Relaxed structures: Co5Ge3

In Co5Ge3, one Ge atom in 12 was replaced by Al, Zn or Pb. All runs used one cell of 32 atoms, in which the atoms and the lattice relaxed.

Al substituting for Ge in Co5Ge3 (P63/mcm), 1 in 12, spin-polarized, relaxed in r2SCAN:
{"group": "Amm2", "cell": {"a": 9.49, "b": 11.94, "c": 6.876}, "sites": [["Al", "2b", 0.5, 0, 0.5996], ["Co", "2a", 0, 0, 0.2743], ["Co", "2b", 0.5, 0, 0.2372], ["Co", "4c", 0.2642, 0, 0.7653], ["Co", "4d", 0, 0.1344, 0.8653], ["Co", "4e", 0.5, 0.1176, 0.8791], ["Co", "8f", 0.1259, 0.1658, 0.4992], ["Co", "8f", 0.2585, 0.1231, 0.122], ["Co", "8f", 0.3748, 0.1684, 0.4997], ["Ge", "2a", 0, 0, 0.6215], ["Ge", "4c", 0.2533, 0, 0.3879], ["Ge", "4d", 0, 0.1892, 0.1888], ["Ge", "4e", 0.5, 0.1951, 0.1948], ["Ge", "8f", 0.2473, 0.1934, 0.8054]]}

Al substituting for Ge in Co5Ge3 (P63/mcm), 1 in 12, spin-polarized, relaxed in PBEsol:
{"group": "Amm2", "cell": {"a": 9.581, "b": 11.666, "c": 6.731}, "sites": [["Al", "2b", 0.5, 0, 0.5981], ["Co", "2a", 0, 0, 0.2854], ["Co", "2b", 0.5, 0, 0.2264], ["Co", "4c", 0.2634, 0, 0.764], ["Co", "4d", 0, 0.1427, 0.8562], ["Co", "4e", 0.5, 0.1141, 0.8873], ["Co", "8f", 0.1245, 0.1656, 0.4985], ["Co", "8f", 0.2591, 0.1188, 0.1199], ["Co", "8f", 0.3742, 0.1699, 0.4997], ["Ge", "2a", 0, 0, 0.63], ["Ge", "4c", 0.2539, 0, 0.3984], ["Ge", "4d", 0, 0.1848, 0.1837], ["Ge", "4e", 0.5, 0.1993, 0.2005], ["Ge", "8f", 0.247, 0.1969, 0.8019]]}

Zn substituting for Ge in Co5Ge3 (P63/mcm), 1 in 12, spin-polarized, relaxed in r2SCAN:
{"group": "Amm2", "cell": {"a": 9.486, "b": 11.922, "c": 6.873}, "sites": [["Co", "2a", 0, 0, 0.2384], ["Co", "2b", 0.5, 0, 0.2396], ["Co", "4c", 0.2371, 0, 0.7572], ["Co", "4d", 0, 0.1197, 0.8789], ["Co", "4e", 0.5, 0.1286, 0.8772], ["Co", "8f", 0.1252, 0.1664, 0.4985], ["Co", "8f", 0.2393, 0.1196, 0.1227], ["Co", "8f", 0.3734, 0.1702, 0.5], ["Ge", "2a", 0, 0, 0.6067], ["Ge", "4c", 0.2624, 0, 0.3912], ["Ge", "4d", 0, 0.1958, 0.1946], ["Ge", "4e", 0.5, 0.1931, 0.1959], ["Ge", "8f", 0.2538, 0.1919, 0.8069], ["Zn", "2b", 0.5, 0, 0.6124]]}

Zn substituting for Ge in Co5Ge3 (P63/mcm), 1 in 12, spin-polarized, relaxed in PBEsol:
{"group": "Amm2", "cell": {"a": 9.578, "b": 11.584, "c": 6.728}, "sites": [["Co", "2a", 0, 0, 0.2257], ["Co", "2b", 0.5, 0, 0.2303], ["Co", "4c", 0.2555, 0, 0.7685], ["Co", "4d", 0, 0.1121, 0.8955], ["Co", "4e", 0.5, 0.1156, 0.8832], ["Co", "8f", 0.126, 0.1731, 0.4987], ["Co", "8f", 0.2533, 0.1143, 0.1156], ["Co", "8f", 0.3748, 0.165, 0.4973], ["Ge", "2b", 0.5, 0, 0.6004], ["Ge", "4c", 0.2388, 0, 0.4007], ["Ge", "4d", 0, 0.2, 0.2026], ["Ge", "4e", 0.5, 0.199, 0.1966], ["Ge", "8f", 0.2502, 0.1973, 0.8004], ["Zn", "2a", 0, 0, 0.6013]]}

Pb substituting for Ge in Co5Ge3 (P63/mcm), 1 in 12, spin-polarized, relaxed in r2SCAN:
{"group": "Amm2", "cell": {"a": 9.604, "b": 12.24, "c": 6.876}, "sites": [["Co", "2a", 0, 0, 0.2325], ["Co", "2b", 0.5, 0, 0.2957], ["Co", "4c", 0.2174, 0, 0.7622], ["Co", "4d", 0, 0.1198, 0.8777], ["Co", "4e", 0.5, 0.1693, 0.8583], ["Co", "8f", 0.1243, 0.1659, 0.4981], ["Co", "8f", 0.2328, 0.1248, 0.1219], ["Co", "8f", 0.3717, 0.1658, 0.4958], ["Ge", "2a", 0, 0, 0.5996], ["Ge", "4c", 0.2525, 0, 0.3844], ["Ge", "4d", 0, 0.1959, 0.193], ["Ge", "4e", 0.5, 0.1762, 0.1809], ["Ge", "8f", 0.252, 0.1936, 0.8041], ["Pb", "2b", 0.5, 0, 0.6801]]}

Pb substituting for Ge in Co5Ge3 (P63/mcm), 1 in 12, spin-polarized, relaxed in PBEsol:
{"group": "Amm2", "cell": {"a": 9.647, "b": 12.022, "c": 6.797}, "sites": [["Co", "2a", 0, 0, 0.2645], ["Co", "2b", 0.5, 0, 0.281], ["Co", "4c", 0.2263, 0, 0.7225], ["Co", "4d", 0, 0.1388, 0.854], ["Co", "4e", 0.5, 0.1608, 0.8716], ["Co", "8f", 0.1237, 0.167, 0.4942], ["Co", "8f", 0.2474, 0.1418, 0.141], ["Co", "8f", 0.3712, 0.1687, 0.5006], ["Ge", "2a", 0, 0, 0.6105], ["Ge", "4c", 0.2506, 0, 0.3731], ["Ge", "4d", 0, 0.1891, 0.1835], ["Ge", "4e", 0.5, 0.1824, 0.1935], ["Ge", "8f", 0.2486, 0.187, 0.8107], ["Pb", "2b", 0.5, 0, 0.6613]]}
